Relaxed surfaces of KIr3O6 (P63/m)

Miller indices refer to the conventional cell with roughly a = 5.4 Å, c = 12.3 Å. A slab's termination, or an adsorbate's site, needn't be the most stable one. Unless it was free, the lattice is the bulk crystal's, which may come from another functional.

A (0001) slab (12 Ir, 4 K and 24 O atoms), relaxed in r2SCAN:
40
Lattice="5.4167 0 0 0 9.382 0 0 0 28.24" pbc="T T F"
K 0.001 6.261 8.06
O 0.896 1.548 9.961
O 0.911 4.728 9.996
O 3.663 6.24 10.023
O 0.886 7.795 10.002
O 3.611 0.004 10.071
O 3.583 3.138 10.07
Ir 0.008 0.008 10.933
Ir 2.677 1.563 10.922
Ir 0.006 3.121 10.883
Ir 2.707 7.811 10.926
Ir 2.706 4.697 10.966
Ir 0.022 6.253 11.041
O 4.51 1.58 11.831
O 1.781 3.129 11.877
O 4.516 4.652 11.868
O 1.846 6.266 11.942
O 4.496 7.841 11.863
O 1.808 9.365 11.882
K 5.411 3.13 14.101
K 2.703 7.821 14.139
O 4.555 1.575 16.298
O 1.788 3.15 16.377
O 4.516 4.674 16.358
O 1.801 6.271 16.409
O 4.489 7.82 16.363
O 1.808 9.343 16.372
Ir 2.73 1.562 17.199
Ir 5.414 0.006 17.274
Ir 5.416 3.12 17.314
Ir 2.717 4.699 17.307
Ir 5.386 6.254 17.317
Ir 2.714 7.812 17.357
O 3.619 0.037 18.244
O 0.954 1.549 18.217
O 3.594 3.104 18.238
O 0.903 4.695 18.169
O 0.875 7.829 18.17
O 3.604 6.239 18.279
K 2.709 1.57 20.18

A (0001) slab (6 Ir, 2 K and 12 O atoms, net moment 2.4 μB), relaxed in r2SCAN with the first 7 atoms held:
20
Lattice="5.4167 0 0 -2.7084 4.691 0 0 0 25.9956" pbc="T T F"
K 2.708 1.564 11.876
O 3.612 0.029 14.12
O 0.928 1.548 14.12
O 3.585 3.114 14.12
Ir 0 0 15.046
Ir 0 3.127 15
Ir 2.708 1.564 15.091
O -0.885 1.564 7.821
O 1.796 3.143 7.821
O -0.912 4.675 7.821
Ir 0 0 8.705
Ir 2.708 1.564 8.658
Ir 0 3.127 8.705
O 3.602 0.015 9.638
O 0.92 1.564 9.638
O 3.602 3.112 9.638
O -0.879 1.571 16.021
O 1.787 3.144 16.021
O -0.908 4.666 16.021
K 0 3.127 17.929
